Relaxed surfaces of ThCuSeN (R-3m)

Miller indices refer to the conventional cell with roughly a = 4.0 Å, c = 31.5 Å. A slab's termination, or an adsorbate's site, needn't be the most stable one. Unless it was free, the lattice is the bulk crystal's, which may come from another functional.

A (0001) slab (2 Cu, 2 N, 2 Se and 2 Th atoms), relaxed in r2SCAN+rVV10:
8
Lattice="4.0105 0 0 -2.0052 3.4732 0 0 0 24.4864" pbc="T T F"
Cu 0 0 8.359
Se 0 2.315 8.546
Th 2.005 1.158 10.774
N 0 0 11.347
N 2.005 1.158 13.14
Th 0 0 13.713
Se 0 2.315 15.94
Cu 2.005 1.158 16.127

A (0001) slab (4 Cu, 4 N, 4 Se and 4 Th atoms), relaxed in r2SCAN+rVV10 with the first 10 atoms held:
16
Lattice="4.0105 0 0 -2.0052 3.4732 0 0 0 34.99" pbc="T T F"
N 0 0 11.345
N 2.005 1.158 13.141
Th 0 0 13.709
Se 0 2.315 15.844
Cu 2.005 1.158 16.676
Cu 0 2.315 18.314
Se 2.005 1.158 19.146
Th 0 0 21.281
N 0 2.315 21.849
N 0 0 23.645
Cu 0 0 8.353
Se 0 2.315 8.537
Th 2.005 1.158 10.773
Th 0 2.315 24.217
Se 2.005 1.158 26.453
Cu 0 0 26.637
